Relaxed surfaces of Bi3Mn3O11 (Pn-3)

Miller indices refer to the conventional cell with roughly a = 9.1 Å. A slab's termination, or an adsorbate's site, needn't be the most stable one. Unless it was free, the lattice is the bulk crystal's, which may come from another functional.

A (111) slab (24 Bi, 24 Mn and 88 O atoms, net moment 64 μB), relaxed in RPBE with the first 72 atoms held:
136
Lattice="13.1289 0 0 6.5645 11.37 0 0 0 25.8426" pbc="T T F"
Bi 3.282 1.895 10.241
Bi 9.847 1.895 10.241
Bi 6.564 7.58 10.241
Bi 13.129 7.58 10.241
Mn 12.125 4.37 10.762
Mn 16.411 8.316 10.762
Mn 10.85 10.055 10.762
O 13.129 2.77 10.86
O 11.254 6.1 10.853
O 15.348 6.697 10.853
O 12.784 9.943 10.853
O 8.963 9.985 10.86
O 17.294 9.985 10.86
O 5.2 3.002 11.024
O 7.929 3.002 11.024
O 6.564 5.366 11.024
Bi 0 0 11.103
O 8.493 0.114 11.278
O 2.417 3.958 11.278
O 8.783 7.298 11.278
O 4.292 0.313 11.841
O 10.712 3.56 11.841
O 4.69 7.497 11.841
O 10.856 0.914 12.266
O 1.928 1.511 12.266
Bi 6.564 1.714 12.315
Bi 4.767 4.828 12.315
Bi 8.362 4.828 12.315
O 13.129 4.81 12.303
O 6.909 8.944 12.266
O 10.73 8.965 12.303
O 15.528 8.965 12.303
Mn 14.133 3.21 12.401
Mn 8.843 8.895 12.401
Mn 16.411 10.634 12.401
O 13.129 7.58 12.59
O 6.564 3.79 13.253
Mn 3.282 0.736 13.442
Mn 10.85 2.475 13.442
Mn 5.561 8.16 13.442
O 4.166 2.405 13.54
O 8.963 2.405 13.54
Bi 11.331 6.542 13.527
Bi 14.926 6.542 13.527
O 6.564 6.56 13.54
Bi 13.129 9.656 13.527
O 12.784 2.426 13.577
O 17.765 9.859 13.577
O 8.837 10.456 13.577
O 15.003 3.873 14.002
O 8.982 7.81 14.002
O 15.402 11.057 14.002
O 10.91 4.072 14.565
O 17.276 7.412 14.565
O 11.201 11.256 14.565
Bi 0 0 14.74
O 13.129 6.004 14.818
O 11.764 8.368 14.818
O 14.494 8.368 14.818
O 2.399 1.385 14.982
O 6.909 1.427 14.99
O 10.73 1.385 14.982
O 4.345 4.673 14.99
O 8.439 5.27 14.99
O 6.564 8.6 14.982
Mn 8.843 1.315 15.081
Mn 3.282 3.054 15.081
Mn 7.568 7 15.081
Bi 6.564 3.79 15.601
Bi 13.129 3.79 15.601
Bi 9.847 9.475 15.601
Bi 16.411 9.475 15.601
O 5.357 1.105 6.881
O 9.494 4.087 6.881
O 4.842 6.178 6.881
O 0 0 7.161
O 15.409 6.072 8.069
O 10.682 6.359 8.069
O 13.295 10.309 8.069
Mn 5.652 0.245 8.193
Bi 13.313 2.105 8.208
Mn 10.091 4.772 8.193
Mn 3.951 6.353 8.193
Bi 8.296 10.158 8.208
Bi 17.778 10.477 8.208
O 9.17 0.17 8.726
O 2.127 3.343 8.726
O 8.396 7.857 8.726
O 11.22 3.727 9.071
O 17.42 7.853 9.071
O 10.747 11.159 9.071
O 1.425 0.72 9.404
O 11.793 0.874 9.404
O 6.61 1.129 9.381
O 4.237 5.081 9.381
O 8.846 5.16 9.381
O 6.475 9.776 9.404
Bi 6.564 3.79 9.451
O 13.448 5.176 9.637
O 10.888 8.506 9.637
O 15.051 9.058 9.637
Mn 15.249 4.934 9.663
Mn 9.778 7.067 9.663
Mn 14.36 10.739 9.663
Mn 5.333 0.631 16.179
O 4.642 2.312 16.205
O 8.806 2.864 16.205
Mn 9.916 4.303 16.179
O 6.246 6.194 16.205
Mn 4.445 6.436 16.179
O 13.218 1.594 16.439
Bi 13.129 7.58 16.391
O 7.9 10.496 16.439
O 18.269 10.65 16.439
O 10.847 6.21 16.462
O 15.457 6.289 16.462
O 13.083 10.241 16.462
O 8.947 0.211 16.771
O 2.274 3.517 16.771
O 8.473 7.643 16.771
O 11.297 3.513 17.117
O 17.567 8.027 17.117
O 10.523 11.2 17.117
Bi 1.916 0.893 17.635
Bi 11.398 1.212 17.635
Mn 15.742 5.017 17.65
Mn 9.602 6.598 17.65
Bi 6.38 9.265 17.635
Mn 14.042 11.125 17.65
O 6.398 1.061 17.774
O 9.011 5.011 17.774
O 4.284 5.298 17.774
O 0 0 18.682
O 14.851 5.192 18.962
O 10.2 7.283 18.962
O 14.336 10.265 18.962

A (111) slab with O added as an adsorbate (24 Bi, 24 Mn and 89 O atoms, net moment 62 μB), relaxed in RPBE with the first 100 atoms held:
137
Lattice="13.1289 0 0 6.5645 11.37 0 0 0 25.8426" pbc="T T F"
O 5.357 1.105 5.631
O 9.494 4.087 5.631
O 4.842 6.178 5.631
O 0 0 5.911
O 15.409 6.072 6.819
O 10.682 6.359 6.819
O 13.295 10.309 6.819
Mn 5.652 0.245 6.943
Mn 10.091 4.772 6.943
Mn 3.951 6.353 6.943
Bi 13.313 2.105 6.958
Bi 8.296 10.158 6.958
Bi 17.778 10.477 6.958
O 9.17 0.17 7.476
O 2.127 3.343 7.476
O 8.396 7.857 7.476
O 11.22 3.727 7.821
O 17.42 7.853 7.821
O 10.747 11.159 7.821
O 6.61 1.129 8.131
O 4.237 5.081 8.131
O 8.846 5.16 8.131
O 1.425 0.72 8.154
O 11.793 0.874 8.154
Bi 6.564 3.79 8.201
O 6.475 9.776 8.154
Mn 15.249 4.934 8.413
O 13.448 5.176 8.387
Mn 9.778 7.067 8.413
O 10.888 8.506 8.387
O 15.051 9.058 8.387
Mn 14.36 10.739 8.413
Bi 3.282 1.895 8.991
Bi 9.847 1.895 8.991
Bi 6.564 7.58 8.991
Bi 13.129 7.58 8.991
Mn 12.125 4.37 9.512
Mn 16.411 8.316 9.512
Mn 10.85 10.055 9.512
O 13.129 2.77 9.61
O 11.254 6.1 9.603
O 15.348 6.697 9.603
O 12.784 9.943 9.603
O 8.963 9.985 9.61
O 17.294 9.985 9.61
O 5.2 3.002 9.774
O 7.929 3.002 9.774
O 6.564 5.366 9.774
Bi 0 0 9.853
O 8.493 0.114 10.028
O 2.417 3.958 10.028
O 8.783 7.298 10.028
O 4.292 0.313 10.591
O 10.712 3.56 10.591
O 4.69 7.497 10.591
O 10.856 0.914 11.016
O 1.928 1.511 11.016
O 6.909 8.944 11.016
Bi 6.564 1.714 11.065
Bi 4.767 4.828 11.065
Bi 8.362 4.828 11.065
O 13.129 4.81 11.053
O 10.73 8.965 11.053
O 15.528 8.965 11.053
Mn 14.133 3.21 11.151
Mn 8.843 8.895 11.151
Mn 16.411 10.634 11.151
O 13.129 7.58 11.34
O 6.564 3.79 12.003
Mn 3.282 0.736 12.192
Mn 10.85 2.475 12.192
Mn 5.561 8.16 12.192
O 4.166 2.405 12.29
O 8.963 2.405 12.29
O 12.784 2.426 12.327
Bi 11.331 6.542 12.277
Bi 14.926 6.542 12.277
O 6.564 6.56 12.29
Bi 13.129 9.656 12.277
O 17.765 9.859 12.327
O 8.837 10.456 12.327
O 15.003 3.873 12.752
O 8.982 7.81 12.752
O 15.402 11.057 12.752
O 10.91 4.072 13.315
O 17.276 7.412 13.315
O 11.201 11.256 13.315
Bi 0 0 13.49
O 13.129 6.004 13.568
O 11.764 8.368 13.568
O 14.494 8.368 13.568
O 2.399 1.385 13.732
O 6.909 1.427 13.74
O 10.73 1.385 13.732
O 4.345 4.673 13.74
O 8.439 5.27 13.74
O 6.564 8.6 13.732
Mn 8.843 1.315 13.831
Mn 3.282 3.054 13.831
Mn 7.568 7 13.831
Bi 13.023 3.738 14.217
Bi 16.438 9.445 14.207
Bi 6.659 3.742 14.375
Bi 9.826 9.597 14.435
Mn 5.323 0.646 14.916
O 4.66 2.331 14.934
Mn 4.398 6.332 14.885
O 8.781 2.865 14.956
Mn 9.939 4.327 15.016
O 6.239 6.289 15.005
O 13.17 1.573 15.139
O 15.544 6.172 15.154
O 13.074 10.266 15.209
O 10.987 6.003 15.349
Bi 12.865 7.597 15.267
O 7.87 10.539 15.293
O 18.317 10.592 15.253
O 8.905 0.196 15.501
O 2.262 3.479 15.536
O 8.468 7.67 15.47
O 10.594 11.24 15.847
O 11.261 3.456 15.903
O 17.449 7.929 15.856
O 10.824 8.284 16.144
Bi 6.29 8.844 16.079
O 8.975 5.178 16.29
Mn 15.75 4.959 16.376
Mn 9.75 6.837 16.43
Mn 14.036 11.133 16.365
Bi 1.75 0.986 16.483
O 6.432 1.089 16.503
Bi 11.414 1.194 16.494
O 4.295 5.199 16.5
O 13.126 0.69 17.694
O 14.873 5.229 17.677
O 14.296 10.297 17.695
O 9.664 6.932 18.008

A (111) slab with O added as an adsorbate (24 Bi, 24 Mn and 89 O atoms, net moment 64 μB), relaxed in RPBE with the first 100 atoms held:
137
Lattice="13.1289 0 0 6.5645 11.37 0 0 0 25.8426" pbc="T T F"
O 5.357 1.105 5.631
O 9.494 4.087 5.631
O 4.842 6.178 5.631
O 0 0 5.911
O 15.409 6.072 6.819
O 10.682 6.359 6.819
O 13.295 10.309 6.819
Mn 5.652 0.245 6.943
Mn 10.091 4.772 6.943
Mn 3.951 6.353 6.943
Bi 13.313 2.105 6.958
Bi 8.296 10.158 6.958
Bi 17.778 10.477 6.958
O 9.17 0.17 7.476
O 2.127 3.343 7.476
O 8.396 7.857 7.476
O 11.22 3.727 7.821
O 17.42 7.853 7.821
O 10.747 11.159 7.821
O 6.61 1.129 8.131
O 4.237 5.081 8.131
O 8.846 5.16 8.131
O 1.425 0.72 8.154
O 11.793 0.874 8.154
Bi 6.564 3.79 8.201
O 6.475 9.776 8.154
Mn 15.249 4.934 8.413
O 13.448 5.176 8.387
Mn 9.778 7.067 8.413
O 10.888 8.506 8.387
O 15.051 9.058 8.387
Mn 14.36 10.739 8.413
Bi 3.282 1.895 8.991
Bi 9.847 1.895 8.991
Bi 6.564 7.58 8.991
Bi 13.129 7.58 8.991
Mn 12.125 4.37 9.512
Mn 16.411 8.316 9.512
Mn 10.85 10.055 9.512
O 13.129 2.77 9.61
O 11.254 6.1 9.603
O 15.348 6.697 9.603
O 12.784 9.943 9.603
O 8.963 9.985 9.61
O 17.294 9.985 9.61
O 5.2 3.002 9.774
O 7.929 3.002 9.774
O 6.564 5.366 9.774
Bi 0 0 9.853
O 8.493 0.114 10.028
O 2.417 3.958 10.028
O 8.783 7.298 10.028
O 4.292 0.313 10.591
O 10.712 3.56 10.591
O 4.69 7.497 10.591
O 10.856 0.914 11.016
O 1.928 1.511 11.016
O 6.909 8.944 11.016
Bi 6.564 1.714 11.065
Bi 4.767 4.828 11.065
Bi 8.362 4.828 11.065
O 13.129 4.81 11.053
O 10.73 8.965 11.053
O 15.528 8.965 11.053
Mn 14.133 3.21 11.151
Mn 8.843 8.895 11.151
Mn 16.411 10.634 11.151
O 13.129 7.58 11.34
O 6.564 3.79 12.003
Mn 3.282 0.736 12.192
Mn 10.85 2.475 12.192
Mn 5.561 8.16 12.192
O 4.166 2.405 12.29
O 8.963 2.405 12.29
O 12.784 2.426 12.327
Bi 11.331 6.542 12.277
Bi 14.926 6.542 12.277
O 6.564 6.56 12.29
Bi 13.129 9.656 12.277
O 17.765 9.859 12.327
O 8.837 10.456 12.327
O 15.003 3.873 12.752
O 8.982 7.81 12.752
O 15.402 11.057 12.752
O 10.91 4.072 13.315
O 17.276 7.412 13.315
O 11.201 11.256 13.315
Bi 0 0 13.49
O 13.129 6.004 13.568
O 11.764 8.368 13.568
O 14.494 8.368 13.568
O 2.399 1.385 13.732
O 6.909 1.427 13.74
O 10.73 1.385 13.732
O 4.345 4.673 13.74
O 8.439 5.27 13.74
O 6.564 8.6 13.732
Mn 8.843 1.315 13.831
Mn 3.282 3.054 13.831
Mn 7.568 7 13.831
Bi 13.046 3.728 14.234
Bi 16.508 9.428 14.232
Bi 9.82 9.597 14.283
Bi 6.571 3.797 14.363
Mn 5.337 0.657 14.934
O 4.658 2.338 14.947
Mn 9.906 4.305 14.926
Mn 4.451 6.417 14.943
O 8.791 2.861 14.96
O 6.257 6.182 14.953
O 10.863 6.096 15.111
O 13.202 1.58 15.191
O 15.535 6.262 15.207
Bi 13.061 7.63 15.185
O 13.072 10.252 15.215
O 7.884 10.522 15.199
O 18.284 10.645 15.181
O 8.944 0.212 15.511
O 2.283 3.506 15.521
O 8.467 7.655 15.501
O 11.268 3.49 15.864
O 17.591 8.012 15.867
O 10.502 11.283 15.852
Mn 9.7 6.667 16.29
Bi 1.881 0.911 16.416
Bi 11.372 1.2 16.379
Mn 15.763 4.992 16.381
Bi 6.382 9.261 16.389
Mn 14.052 11.13 16.379
O 6.416 1.073 16.515
O 9.026 5.114 16.498
O 4.308 5.261 16.525
O 10.954 8.341 16.73
O 19.672 11.365 17.448
O 14.877 5.2 17.691
O 10.541 7.349 17.665
O 14.342 10.291 17.702

A (111) slab with Cl added as an adsorbate (24 Bi, 1 Cl, 24 Mn and 88 O atoms, net moment 63 μB), relaxed in RPBE with the first 100 atoms held:
137
Lattice="13.1289 0 0 6.5645 11.37 0 0 0 25.8426" pbc="T T F"
O 5.357 1.105 5.631
O 9.494 4.087 5.631
O 4.842 6.178 5.631
O 0 0 5.911
O 15.409 6.072 6.819
O 10.682 6.359 6.819
O 13.295 10.309 6.819
Mn 5.652 0.245 6.943
Mn 10.091 4.772 6.943
Mn 3.951 6.353 6.943
Bi 13.313 2.105 6.958
Bi 8.296 10.158 6.958
Bi 17.778 10.477 6.958
O 9.17 0.17 7.476
O 2.127 3.343 7.476
O 8.396 7.857 7.476
O 11.22 3.727 7.821
O 17.42 7.853 7.821
O 10.747 11.159 7.821
O 6.61 1.129 8.131
O 4.237 5.081 8.131
O 8.846 5.16 8.131
O 1.425 0.72 8.154
O 11.793 0.874 8.154
Bi 6.564 3.79 8.201
O 6.475 9.776 8.154
Mn 15.249 4.934 8.413
O 13.448 5.176 8.387
Mn 9.778 7.067 8.413
O 10.888 8.506 8.387
O 15.051 9.058 8.387
Mn 14.36 10.739 8.413
Bi 3.282 1.895 8.991
Bi 9.847 1.895 8.991
Bi 6.564 7.58 8.991
Bi 13.129 7.58 8.991
Mn 12.125 4.37 9.512
Mn 16.411 8.316 9.512
Mn 10.85 10.055 9.512
O 13.129 2.77 9.61
O 11.254 6.1 9.603
O 15.348 6.697 9.603
O 12.784 9.943 9.603
O 8.963 9.985 9.61
O 17.294 9.985 9.61
O 5.2 3.002 9.774
O 7.929 3.002 9.774
O 6.564 5.366 9.774
Bi 0 0 9.853
O 8.493 0.114 10.028
O 2.417 3.958 10.028
O 8.783 7.298 10.028
O 4.292 0.313 10.591
O 10.712 3.56 10.591
O 4.69 7.497 10.591
O 10.856 0.914 11.016
O 1.928 1.511 11.016
O 6.909 8.944 11.016
Bi 6.564 1.714 11.065
Bi 4.767 4.828 11.065
Bi 8.362 4.828 11.065
O 13.129 4.81 11.053
O 10.73 8.965 11.053
O 15.528 8.965 11.053
Mn 14.133 3.21 11.151
Mn 8.843 8.895 11.151
Mn 16.411 10.634 11.151
O 13.129 7.58 11.34
O 6.564 3.79 12.003
Mn 3.282 0.736 12.192
Mn 10.85 2.475 12.192
Mn 5.561 8.16 12.192
O 4.166 2.405 12.29
O 8.963 2.405 12.29
O 12.784 2.426 12.327
Bi 11.331 6.542 12.277
Bi 14.926 6.542 12.277
O 6.564 6.56 12.29
Bi 13.129 9.656 12.277
O 17.765 9.859 12.327
O 8.837 10.456 12.327
O 15.003 3.873 12.752
O 8.982 7.81 12.752
O 15.402 11.057 12.752
O 10.91 4.072 13.315
O 17.276 7.412 13.315
O 11.201 11.256 13.315
Bi 0 0 13.49
O 13.129 6.004 13.568
O 11.764 8.368 13.568
O 14.494 8.368 13.568
O 2.399 1.385 13.732
O 6.909 1.427 13.74
O 10.73 1.385 13.732
O 4.345 4.673 13.74
O 8.439 5.27 13.74
O 6.564 8.6 13.732
Mn 8.843 1.315 13.831
Mn 3.282 3.054 13.831
Mn 7.568 7 13.831
Bi 13.057 3.643 14.278
Bi 16.557 9.432 14.258
Bi 9.802 9.618 14.257
Bi 6.554 3.806 14.357
Mn 5.345 0.663 14.926
Mn 9.907 4.306 14.921
Mn 4.458 6.439 14.949
O 4.66 2.341 14.951
O 8.81 2.857 14.957
O 6.253 6.177 14.954
Bi 13.133 7.571 15.118
O 13.154 1.56 15.176
O 10.821 6.195 15.2
O 15.468 6.304 15.238
O 13.061 10.259 15.213
O 18.283 10.625 15.178
O 7.874 10.511 15.289
O 8.925 0.193 15.501
O 2.288 3.552 15.516
O 8.48 7.622 15.536
O 10.541 11.251 15.845
O 11.282 3.569 15.857
O 17.576 7.999 15.864
Bi 11.341 1.212 16.338
Mn 15.741 5.01 16.375
Mn 9.592 6.586 16.373
Mn 14.042 11.123 16.371
O 6.424 1.076 16.512
O 8.978 5.013 16.497
O 4.282 5.278 16.517
Bi 6.395 9.373 16.563
Bi 1.987 0.678 16.743
O 12.878 0.041 17.495
O 14.887 5.187 17.707
O 10.231 7.168 17.703
O 14.319 10.272 17.688
Cl 8.961 10.111 18.4

A (111) slab (24 Bi, 24 Mn and 88 O atoms, net moment 64 μB), relaxed in RPBE with the first 100 atoms held:
136
Lattice="13.1289 0 0 6.5645 11.37 0 0 0 25.8426" pbc="T T F"
O 5.357 1.105 5.631
O 9.494 4.087 5.631
O 4.842 6.178 5.631
O 0 0 5.911
O 15.409 6.072 6.819
O 10.682 6.359 6.819
O 13.295 10.309 6.819
Mn 5.652 0.245 6.943
Mn 10.091 4.772 6.943
Mn 3.951 6.353 6.943
Bi 13.313 2.105 6.958
Bi 8.296 10.158 6.958
Bi 17.778 10.477 6.958
O 9.17 0.17 7.476
O 2.127 3.343 7.476
O 8.396 7.857 7.476
O 11.22 3.727 7.821
O 17.42 7.853 7.821
O 10.747 11.159 7.821
O 6.61 1.129 8.131
O 4.237 5.081 8.131
O 8.846 5.16 8.131
O 1.425 0.72 8.154
O 11.793 0.874 8.154
Bi 6.564 3.79 8.201
O 6.475 9.776 8.154
Mn 15.249 4.934 8.413
O 13.448 5.176 8.387
Mn 9.778 7.067 8.413
O 10.888 8.506 8.387
O 15.051 9.058 8.387
Mn 14.36 10.739 8.413
Bi 3.282 1.895 8.991
Bi 9.847 1.895 8.991
Bi 6.564 7.58 8.991
Bi 13.129 7.58 8.991
Mn 12.125 4.37 9.512
Mn 16.411 8.316 9.512
Mn 10.85 10.055 9.512
O 13.129 2.77 9.61
O 11.254 6.1 9.603
O 15.348 6.697 9.603
O 12.784 9.943 9.603
O 8.963 9.985 9.61
O 17.294 9.985 9.61
O 5.2 3.002 9.774
O 7.929 3.002 9.774
O 6.564 5.366 9.774
Bi 0 0 9.853
O 8.493 0.114 10.028
O 2.417 3.958 10.028
O 8.783 7.298 10.028
O 4.292 0.313 10.591
O 10.712 3.56 10.591
O 4.69 7.497 10.591
O 10.856 0.914 11.016
O 1.928 1.511 11.016
O 6.909 8.944 11.016
Bi 6.564 1.714 11.065
Bi 4.767 4.828 11.065
Bi 8.362 4.828 11.065
O 13.129 4.81 11.053
O 10.73 8.965 11.053
O 15.528 8.965 11.053
Mn 14.133 3.21 11.151
Mn 8.843 8.895 11.151
Mn 16.411 10.634 11.151
O 13.129 7.58 11.34
O 6.564 3.79 12.003
Mn 3.282 0.736 12.192
Mn 10.85 2.475 12.192
Mn 5.561 8.16 12.192
O 4.166 2.405 12.29
O 8.963 2.405 12.29
O 12.784 2.426 12.327
Bi 11.331 6.542 12.277
Bi 14.926 6.542 12.277
O 6.564 6.56 12.29
Bi 13.129 9.656 12.277
O 17.765 9.859 12.327
O 8.837 10.456 12.327
O 15.003 3.873 12.752
O 8.982 7.81 12.752
O 15.402 11.057 12.752
O 10.91 4.072 13.315
O 17.276 7.412 13.315
O 11.201 11.256 13.315
Bi 0 0 13.49
O 13.129 6.004 13.568
O 11.764 8.368 13.568
O 14.494 8.368 13.568
O 2.399 1.385 13.732
O 6.909 1.427 13.74
O 10.73 1.385 13.732
O 4.345 4.673 13.74
O 8.439 5.27 13.74
O 6.564 8.6 13.732
Mn 8.843 1.315 13.831
Mn 3.282 3.054 13.831
Mn 7.568 7 13.831
Bi 13.042 3.705 14.243
Bi 16.532 9.44 14.245
Bi 9.818 9.592 14.241
Bi 6.562 3.794 14.366
Mn 5.346 0.643 14.943
Mn 9.901 4.306 14.943
Mn 4.449 6.427 14.948
O 4.647 2.323 14.957
O 8.794 2.863 14.957
O 6.253 6.184 14.957
Bi 13.132 7.579 15.127
O 13.202 1.577 15.186
O 10.837 6.186 15.206
O 15.479 6.292 15.209
O 13.07 10.267 15.204
O 7.893 10.519 15.188
O 18.292 10.646 15.186
O 8.957 0.21 15.511
O 2.271 3.505 15.511
O 8.471 7.647 15.512
O 11.275 3.491 15.865
O 17.596 8.022 15.866
O 10.513 11.232 15.865
Bi 1.922 0.919 16.383
Bi 11.38 1.202 16.389
Mn 15.734 5.002 16.379
Mn 9.596 6.612 16.377
Bi 6.404 9.281 16.41
Mn 14.059 11.126 16.38
O 6.415 1.069 16.517
O 8.999 5.022 16.519
O 4.28 5.285 16.52
O 19.689 11.367 17.441
O 14.846 5.181 17.692
O 10.199 7.289 17.689
O 14.344 10.265 17.692

A (111) slab with Cl added as an adsorbate (24 Bi, 1 Cl, 24 Mn and 88 O atoms, net moment 63 μB), relaxed in RPBE with the first 100 atoms held:
137
Lattice="13.1289 0 0 6.5645 11.37 0 0 0 25.8426" pbc="T T F"
O 5.357 1.105 5.631
O 9.494 4.087 5.631
O 4.842 6.178 5.631
O 0 0 5.911
O 15.409 6.072 6.819
O 10.682 6.359 6.819
O 13.295 10.309 6.819
Mn 5.652 0.245 6.943
Mn 10.091 4.772 6.943
Mn 3.951 6.353 6.943
Bi 13.313 2.105 6.958
Bi 8.296 10.158 6.958
Bi 17.778 10.477 6.958
O 9.17 0.17 7.476
O 2.127 3.343 7.476
O 8.396 7.857 7.476
O 11.22 3.727 7.821
O 17.42 7.853 7.821
O 10.747 11.159 7.821
O 6.61 1.129 8.131
O 4.237 5.081 8.131
O 8.846 5.16 8.131
O 1.425 0.72 8.154
O 11.793 0.874 8.154
Bi 6.564 3.79 8.201
O 6.475 9.776 8.154
Mn 15.249 4.934 8.413
O 13.448 5.176 8.387
Mn 9.778 7.067 8.413
O 10.888 8.506 8.387
O 15.051 9.058 8.387
Mn 14.36 10.739 8.413
Bi 3.282 1.895 8.991
Bi 9.847 1.895 8.991
Bi 6.564 7.58 8.991
Bi 13.129 7.58 8.991
Mn 12.125 4.37 9.512
Mn 16.411 8.316 9.512
Mn 10.85 10.055 9.512
O 13.129 2.77 9.61
O 11.254 6.1 9.603
O 15.348 6.697 9.603
O 12.784 9.943 9.603
O 8.963 9.985 9.61
O 17.294 9.985 9.61
O 5.2 3.002 9.774
O 7.929 3.002 9.774
O 6.564 5.366 9.774
Bi 0 0 9.853
O 8.493 0.114 10.028
O 2.417 3.958 10.028
O 8.783 7.298 10.028
O 4.292 0.313 10.591
O 10.712 3.56 10.591
O 4.69 7.497 10.591
O 10.856 0.914 11.016
O 1.928 1.511 11.016
O 6.909 8.944 11.016
Bi 6.564 1.714 11.065
Bi 4.767 4.828 11.065
Bi 8.362 4.828 11.065
O 13.129 4.81 11.053
O 10.73 8.965 11.053
O 15.528 8.965 11.053
Mn 14.133 3.21 11.151
Mn 8.843 8.895 11.151
Mn 16.411 10.634 11.151
O 13.129 7.58 11.34
O 6.564 3.79 12.003
Mn 3.282 0.736 12.192
Mn 10.85 2.475 12.192
Mn 5.561 8.16 12.192
O 4.166 2.405 12.29
O 8.963 2.405 12.29
O 12.784 2.426 12.327
Bi 11.331 6.542 12.277
Bi 14.926 6.542 12.277
O 6.564 6.56 12.29
Bi 13.129 9.656 12.277
O 17.765 9.859 12.327
O 8.837 10.456 12.327
O 15.003 3.873 12.752
O 8.982 7.81 12.752
O 15.402 11.057 12.752
O 10.91 4.072 13.315
O 17.276 7.412 13.315
O 11.201 11.256 13.315
Bi 0 0 13.49
O 13.129 6.004 13.568
O 11.764 8.368 13.568
O 14.494 8.368 13.568
O 2.399 1.385 13.732
O 6.909 1.427 13.74
O 10.73 1.385 13.732
O 4.345 4.673 13.74
O 8.439 5.27 13.74
O 6.564 8.6 13.732
Mn 8.843 1.315 13.831
Mn 3.282 3.054 13.831
Mn 7.568 7 13.831
Bi 13.06 3.639 14.267
Bi 16.532 9.486 14.251
Bi 9.771 9.682 14.311
Bi 6.588 3.724 14.358
Mn 5.318 0.636 14.949
O 4.669 2.329 14.942
Mn 9.91 4.327 14.923
Mn 4.405 6.365 14.896
O 8.805 2.862 14.959
O 6.238 6.274 15.008
O 13.118 1.551 15.127
O 10.812 6.189 15.148
Bi 13.107 7.575 15.112
O 15.481 6.232 15.174
O 13.077 10.22 15.229
O 7.832 10.541 15.261
O 18.311 10.576 15.255
O 8.895 0.181 15.488
O 2.27 3.513 15.519
O 8.487 7.651 15.491
O 10.61 11.2 15.845
O 11.287 3.59 15.871
O 17.467 7.939 15.852
Bi 6.354 8.881 16.138
Bi 11.325 1.317 16.41
Mn 15.723 4.974 16.364
Mn 9.622 6.609 16.368
Mn 14.039 11.105 16.371
O 6.424 1.058 16.512
O 9.003 5.034 16.511
O 4.265 5.231 16.495
Bi 1.685 0.714 16.88
O 14.853 5.206 17.674
O 10.31 7.24 17.65
O 14.324 10.278 17.699
O 12.877 0.846 17.756
Cl 8.489 9.988 18.385

A (111) slab (24 Bi, 24 Mn and 88 O atoms, net moment 64 μB), relaxed in RPBE with the first 100 atoms held:
136
Lattice="13.1289 0 0 6.5645 11.37 0 0 0 25.8426" pbc="T T F"
O 5.357 1.105 5.631
O 9.494 4.087 5.631
O 4.842 6.178 5.631
O 0 0 5.911
O 15.409 6.072 6.819
O 10.682 6.359 6.819
O 13.295 10.309 6.819
Mn 5.652 0.245 6.943
Mn 10.091 4.772 6.943
Mn 3.951 6.353 6.943
Bi 13.313 2.105 6.958
Bi 8.296 10.158 6.958
Bi 17.778 10.477 6.958
O 9.17 0.17 7.476
O 2.127 3.343 7.476
O 8.396 7.857 7.476
O 11.22 3.727 7.821
O 17.42 7.853 7.821
O 10.747 11.159 7.821
O 6.61 1.129 8.131
O 4.237 5.081 8.131
O 8.846 5.16 8.131
O 1.425 0.72 8.154
O 11.793 0.874 8.154
Bi 6.564 3.79 8.201
O 6.475 9.776 8.154
Mn 15.249 4.934 8.413
O 13.448 5.176 8.387
Mn 9.778 7.067 8.413
O 10.888 8.506 8.387
O 15.051 9.058 8.387
Mn 14.36 10.739 8.413
Bi 3.282 1.895 8.991
Bi 9.847 1.895 8.991
Bi 6.564 7.58 8.991
Bi 13.129 7.58 8.991
Mn 12.125 4.37 9.512
Mn 16.411 8.316 9.512
Mn 10.85 10.055 9.512
O 13.129 2.77 9.61
O 11.254 6.1 9.603
O 15.348 6.697 9.603
O 12.784 9.943 9.603
O 8.963 9.985 9.61
O 17.294 9.985 9.61
O 5.2 3.002 9.774
O 7.929 3.002 9.774
O 6.564 5.366 9.774
Bi 0 0 9.853
O 8.493 0.114 10.028
O 2.417 3.958 10.028
O 8.783 7.298 10.028
O 4.292 0.313 10.591
O 10.712 3.56 10.591
O 4.69 7.497 10.591
O 10.856 0.914 11.016
O 1.928 1.511 11.016
O 6.909 8.944 11.016
Bi 6.564 1.714 11.065
Bi 4.767 4.828 11.065
Bi 8.362 4.828 11.065
O 13.129 4.81 11.053
O 10.73 8.965 11.053
O 15.528 8.965 11.053
Mn 14.133 3.21 11.151
Mn 8.843 8.895 11.151
Mn 16.411 10.634 11.151
O 13.129 7.58 11.34
O 6.564 3.79 12.003
Mn 3.282 0.736 12.192
Mn 10.85 2.475 12.192
Mn 5.561 8.16 12.192
O 4.166 2.405 12.29
O 8.963 2.405 12.29
O 12.784 2.426 12.327
Bi 11.331 6.542 12.277
Bi 14.926 6.542 12.277
O 6.564 6.56 12.29
Bi 13.129 9.656 12.277
O 17.765 9.859 12.327
O 8.837 10.456 12.327
O 15.003 3.873 12.752
O 8.982 7.81 12.752
O 15.402 11.057 12.752
O 10.91 4.072 13.315
O 17.276 7.412 13.315
O 11.201 11.256 13.315
Bi 0 0 13.49
O 13.129 6.004 13.568
O 11.764 8.368 13.568
O 14.494 8.368 13.568
O 2.399 1.385 13.732
O 6.909 1.427 13.74
O 10.73 1.385 13.732
O 4.345 4.673 13.74
O 8.439 5.27 13.74
O 6.564 8.6 13.732
Mn 8.843 1.315 13.831
Mn 3.282 3.054 13.831
Mn 7.568 7 13.831
Bi 13.036 3.704 14.239
Bi 16.499 9.505 14.233
Bi 9.786 9.656 14.299
Bi 6.597 3.709 14.366
O 4.658 2.318 14.948
Mn 4.381 6.353 14.895
Mn 5.334 0.622 14.953
O 8.786 2.862 14.956
Mn 9.915 4.307 14.957
O 6.229 6.327 15.035
O 13.174 1.575 15.123
O 15.481 6.214 15.139
Bi 13.106 7.583 15.121
O 10.843 6.174 15.204
O 13.082 10.238 15.209
O 7.87 10.551 15.245
O 18.324 10.595 15.253
O 8.924 0.191 15.491
O 2.245 3.475 15.518
O 8.491 7.651 15.477
O 11.283 3.508 15.881
O 17.441 7.955 15.862
O 10.587 11.19 15.864
Bi 6.305 8.818 16.077
Bi 1.801 0.997 16.449
Mn 15.704 4.974 16.376
Mn 9.611 6.609 16.387
Mn 14.055 11.108 16.376
O 6.424 1.055 16.518
Bi 11.438 1.235 16.503
O 9.002 5.019 16.522
O 4.253 5.242 16.498
O 13.162 0.714 17.667
O 14.799 5.21 17.666
O 10.199 7.299 17.697
O 14.35 10.259 17.692
